Relaxed structures: In0.5Ga0.5As/In0.375Al0.5625Ga0.0625As on InP(001)

Each layer is strained to the substrate's lattice, and an alloy is one quasirandom cell.

A superlattice of the two layers (Al14As48Ga13In21), relaxed in r2SCAN:
96
Lattice="8.3226 0 0 0 8.3226 0 0 0 34.7935" pbc="T T T"
Ga 8.263 4.183 0.638
Ga 4.215 4.178 0.671
Ga 4.224 8.301 0.669
In 8.269 8.309 0.69
As 2.073 4.165 1.929
As 2.198 0.004 2.045
As 6.244 4.24 2.095
As 6.129 8.233 2.212
In 2.125 2.125 3.574
In 6.207 2.114 3.638
In 2.115 6.205 3.57
Ga 6.201 6.197 3.591
As 8.218 6.239 4.984
As 0.022 2.074 5.116
As 4.261 6.134 5.104
As 4.148 2.191 5.237
Ga 4.196 4.204 6.631
In 8.291 4.199 6.62
In 4.192 8.285 6.629
In 8.283 8.276 6.625
As 2.186 4.27 8.039
As 6.138 4.166 8.146
As 2.075 8.213 8.151
As 6.239 0.006 8.259
In 2.112 2.114 9.549
Ga 2.117 6.205 9.541
Ga 6.2 2.12 9.571
Ga 6.209 6.214 9.554
As 0.004 6.135 10.853
As 8.217 2.194 10.964
As 4.16 6.244 10.962
As 4.259 2.073 11.075
Ga 4.183 4.196 12.363
Ga 8.287 4.204 12.369
Ga 4.195 8.281 12.402
In 8.296 8.288 12.359
As 2.086 4.167 13.679
As 2.173 0 13.787
As 6.222 4.274 13.769
As 6.158 8.206 13.877
In 2.121 2.119 15.314
In 6.207 2.112 15.264
In 2.113 6.209 15.319
Ga 6.201 6.204 15.303
As 8.206 6.147 16.728
As 8.299 2.172 16.81
As 4.274 6.226 16.842
As 4.192 2.088 16.923
Al 4.215 4.174 18.231
Al 8.258 4.178 18.201
Al 4.221 8.304 18.221
In 8.252 8.3 18.241
As 2.07 4.189 19.449
As 2.19 8.301 19.568
As 6.241 4.164 19.682
As 6.117 8.32 19.799
In 2.115 2.121 21.054
Al 6.208 2.114 21.111
In 2.116 6.205 21.103
Al 6.208 6.209 21.116
As 8.239 2.081 22.485
As 8.228 6.242 22.502
As 4.247 2.193 22.6
As 4.259 6.132 22.617
In 4.188 0.004 24.07
In 8.298 0.003 24.071
Al 4.189 4.16 24.073
In 8.297 4.158 24.074
As 2.189 4.155 25.524
As 2.082 0.001 25.633
As 6.131 4.159 25.57
As 6.244 0.002 25.681
Al 2.115 2.108 26.946
Al 6.213 2.111 26.948
Ga 2.119 6.209 26.946
Al 6.215 6.211 26.945
As 8.315 2.198 28.239
As 8.314 6.129 28.251
As 4.176 2.076 28.352
As 4.181 6.246 28.364
Al 4.19 0.005 29.737
In 8.285 0.006 29.698
Al 4.184 4.156 29.707
Al 8.294 4.157 29.719
As 2.088 4.148 30.987
As 2.169 0.015 31.097
As 6.223 4.16 31.139
As 6.147 0.005 31.252
In 2.117 2.118 32.633
Al 6.213 2.115 32.581
In 2.114 6.208 32.583
Al 6.213 6.211 32.567
As 8.204 2.17 34.017
As 8.22 6.159 33.977
As 4.29 2.091 34.12
As 4.269 6.229 34.079
